Relaxed surfaces of LiInI2 (I-42d)

Miller indices refer to the conventional cell with roughly a = 8.2 Å, c = 7.8 Å. A slab's termination, or an adsorbate's site, needn't be the most stable one. Unless it was free, the lattice is the bulk crystal's, which may come from another functional.

A (102) slab (24 I, 12 In and 12 Li atoms), relaxed in r2SCAN+rVV10 with the first 16 atoms held:
48
Lattice="8.1259 0 0 0 18.3372 0 0 0 24.2216" pbc="T T F"
I 6.094 8.058 10.934
Li 4.063 1.634 11.17
I 5.584 3.926 11.17
Li 4.063 6.218 11.17
In 4.063 10.803 11.17
I 6.604 13.095 11.17
In 4.063 15.387 11.17
I 6.094 18.131 11.406
I 2.031 2.491 12.815
Li 0 0.651 13.052
In 0 5.235 13.052
I 2.542 7.527 13.052
In 0 9.819 13.052
Li 0 14.403 13.052
I 1.521 16.696 13.052
I 2.031 12.563 13.288
I 6.805 1.557 7.07
I 6.673 6.103 7.106
I 5.841 10.893 7.609
In 4.589 3.741 7.731
I 5.908 15.562 7.682
Li 4.598 13.233 7.783
In 4.289 8.08 7.984
Li 5.357 18.089 8.434
I 2.161 13.503 8.87
I 2.794 0.376 9.046
Li 8.105 7.266 9.126
Li 8.017 11.792 9.098
I 1.39 9.586 9.587
In 0.296 16.065 9.648
In 0.235 2.432 9.706
I 1.873 5.358 9.681
I 5.936 15.264 14.54
In 4.298 18.189 14.516
In 4.359 4.557 14.574
I 5.453 11.035 14.635
Li 3.954 8.83 15.124
Li 4.042 13.356 15.096
I 6.857 1.908 15.176
I 6.224 7.118 15.352
Li 1.294 2.533 15.788
In 0.226 12.542 16.237
Li 0.536 7.389 16.438
I 1.845 5.06 16.54
In 0.526 16.881 16.49
I 1.778 9.729 16.613
I 2.61 14.519 17.116
I 2.742 0.728 17.151

A (001) slab (12 I, 6 In and 6 Li atoms), relaxed in r2SCAN+rVV10 with the first 10 atoms held:
24
Lattice="8.1259 0 0 0 8.1259 0 0 0 27.0798" pbc="T T F"
I 2.542 2.031 11.417
I 5.584 6.094 11.417
Li 4.063 0 12.478
In 0 4.063 12.478
I 6.094 1.521 13.54
I 2.031 6.604 13.54
Li 0 0 14.602
In 4.063 4.063 14.602
I 1.521 2.031 15.663
I 6.604 6.094 15.663
I 6.832 6.811 7.339
Li 7.937 4.508 8.134
I 2.371 5.178 8.713
In 4.29 7.894 8.789
I 6.626 2.544 9.437
Li 4.253 3.846 10.216
In 0.213 7.797 10.158
Li 7.935 3.846 16.863
In 3.85 7.797 16.922
I 5.563 2.544 17.643
In 7.899 7.894 18.29
I 1.692 5.178 18.366
Li 4.252 4.508 18.946
I 5.357 6.811 19.74

A (112) slab (16 I, 8 In and 8 Li atoms), relaxed in r2SCAN+rVV10 with the first 12 atoms held:
32
Lattice="7.1448 0 0 0 11.4917 0 0 0 28.0004" pbc="T T F"
Li 5.048 0 11.653
Li 1.476 2.873 11.653
In 5.048 5.746 11.653
In 1.476 8.619 11.653
I 0.086 3.234 14
I 3.659 11.131 14
I 3.079 6.107 14.429
I 6.651 8.258 14.429
In 0.427 0 15.068
In 4 2.873 15.068
Li 0.427 5.746 15.068
Li 4 8.619 15.068
I 5.082 11.298 7.314
I 5.029 5.86 7.91
In 2.076 0.442 7.956
I 1.346 8.842 8.086
Li 5.702 8.615 8.182
Li 2.509 6.425 8.399
In 6.406 2.553 8.563
I 1.223 5.361 10.513
I 4.086 2.407 10.741
I 4.769 8.885 10.765
I 0.56 0.365 11.033
I 5.951 5.083 17.302
I 2.595 9.001 17.527
I 5.896 0.294 17.844
I 2.22 2.483 17.894
In 6.513 8.412 17.858
Li 3.263 0.029 18.204
Li 6.718 2.826 18.758
In 3.544 5.036 19.595
I 5.43 3.235 21.055
